Relaxed structures: P63/mmc PtSb(10-10) on P-6m2 WC(10-11)

2 cells of PtSb(10-10) on 4 of WC(10-11), with [1-210] along [11-2-3]; the film is strained by −1.5% and −2.7% in the plane and +2.4% along its normal. The learned potential PET-MAD placed the film on the substrate, for up to three pairs of terminations. DFT then relaxed up to 6 Å on each side of the interface, with the rest of the substrate held and the rest of the film rigid, and the same atoms of each slab alone.

The interface (28 C, 16 Pt, 16 Sb and 28 W atoms), relaxed in r2SCAN+rVV10:
88
Lattice="-1.4525 3.7887 0 -10.1672 -3.7887 0 0 0 40.32" pbc="T T F"
C -10.17 -0.844 6.728
C -7.265 -0.844 6.728
C -4.36 -0.844 6.728
C -2.908 2.945 6.728
W -8.713 -2.392 7.014
W -7.26 1.397 7.014
W -4.355 1.397 7.014
W -1.45 1.397 7.014
C -10.168 -2.931 8.571
C -8.715 0.858 8.571
C -5.81 0.858 8.571
C -2.905 0.858 8.571
W -10.168 -0.765 8.863
W -7.263 -0.765 8.863
W -4.358 -0.765 8.863
W -2.906 3.023 8.863
C -8.716 -1.276 10.466
C -5.811 -1.276 10.466
C -4.359 2.513 10.466
C -1.454 2.513 10.466
W -10.167 -2.887 10.77
W -8.715 0.901 10.77
W -5.81 0.901 10.77
W -2.905 0.901 10.77
C -10.167 0.393 12.349
C -7.262 0.393 12.349
C -4.357 0.393 12.349
C -1.452 0.393 12.349
W -8.715 -1.223 12.663
W -5.81 -1.223 12.663
W -4.357 2.566 12.663
W -1.453 2.566 12.663
C -10.166 -1.733 14.226
C -7.26 -1.733 14.239
C -5.812 2.062 14.236
C -2.909 2.059 14.232
W -10.165 0.441 14.534
W -7.261 0.445 14.544
W -1.455 0.443 14.534
W -4.363 0.45 14.539
C -8.706 -0.068 16.125
C -5.817 -0.047 16.129
C -2.905 -0.042 16.118
C -1.463 3.726 16.105
W -10.171 -1.698 16.413
W -7.255 -1.69 16.445
W -5.812 2.122 16.43
W -2.91 2.113 16.43
C -8.706 -2.212 17.928
C -1.457 1.596 17.943
C -7.255 1.606 17.974
C -4.367 1.646 17.954
W -11.552 -0.008 18.235
W -8.769 -0.077 18.268
W -5.749 0.037 18.288
W -2.973 0.022 18.254
Sb -6.406 -2.185 20.22
Sb -2.803 3.241 20.451
Pt -5.797 0.193 21.113
Pt -10.789 -1.832 21.401
Pt -8.329 -0.779 21.518
Pt -3.25 0.9 21.562
Sb -8.888 -3.215 22.647
Sb -5.299 2.354 22.645
Sb -7.039 -0.436 23.84
Sb -1.951 1.454 23.85
Pt -10.125 -3.752 25.042
Pt -7.59 -2.801 25.114
Pt -5.034 -1.857 25.064
Pt -2.498 -0.911 25.137
Sb -9.584 -1.387 26.36
Sb -4.5 0.507 26.36
Sb -6.316 -2.334 27.52
Sb -1.232 -0.44 27.52
Pt -10.859 -1.861 28.768
Pt -8.312 -0.913 28.77
Pt -5.775 0.034 28.768
Pt -3.229 0.981 28.77
Sb -8.861 -3.284 30.001
Sb -3.778 -1.389 30.001
Sb -7.044 -0.439 31.215
Sb -1.961 1.456 31.215
Pt -7.597 -2.815 32.349
Pt -2.513 -0.921 32.349
Pt -10.129 -3.747 32.351
Pt -5.046 -1.853 32.351
Sb -9.588 -1.387 33.625
Sb -4.504 0.507 33.625

The strained slab of P63/mmc PtSb(10-10) alone (16 Pt and 16 Sb atoms), relaxed in r2SCAN+rVV10:
32
Lattice="-1.4525 3.7887 0 -10.1672 -3.7887 0 0 0 26.88" pbc="T T F"
Sb -7.787 1.407 6.777
Sb -2.704 3.301 6.777
Pt -10.879 -1.915 8.021
Pt -8.326 -0.954 8.021
Pt -5.796 -0.02 8.021
Pt -3.242 0.94 8.021
Sb -10.329 0.46 9.098
Sb -5.245 2.354 9.098
Sb -7.061 -0.487 10.393
Sb -1.977 1.407 10.393
Pt -11.592 -0.009 11.588
Pt -9.064 0.929 11.589
Pt -6.508 1.886 11.588
Pt -3.981 2.823 11.589
Sb -9.602 -1.434 12.86
Sb -4.519 0.46 12.86
Sb -7.787 1.408 14.019
Sb -2.703 3.302 14.019
Pt -10.877 -1.908 15.268
Pt -8.33 -0.96 15.27
Pt -5.793 -0.013 15.268
Pt -3.247 0.934 15.27
Sb -10.332 0.458 16.5
Sb -5.248 2.352 16.5
Sb -7.062 -0.486 17.714
Sb -1.979 1.409 17.714
Pt -9.067 0.926 18.849
Pt -3.984 2.82 18.849
Pt -11.6 -0.006 18.851
Pt -6.516 1.889 18.851
Sb -9.606 -1.434 20.124
Sb -4.522 0.46 20.124
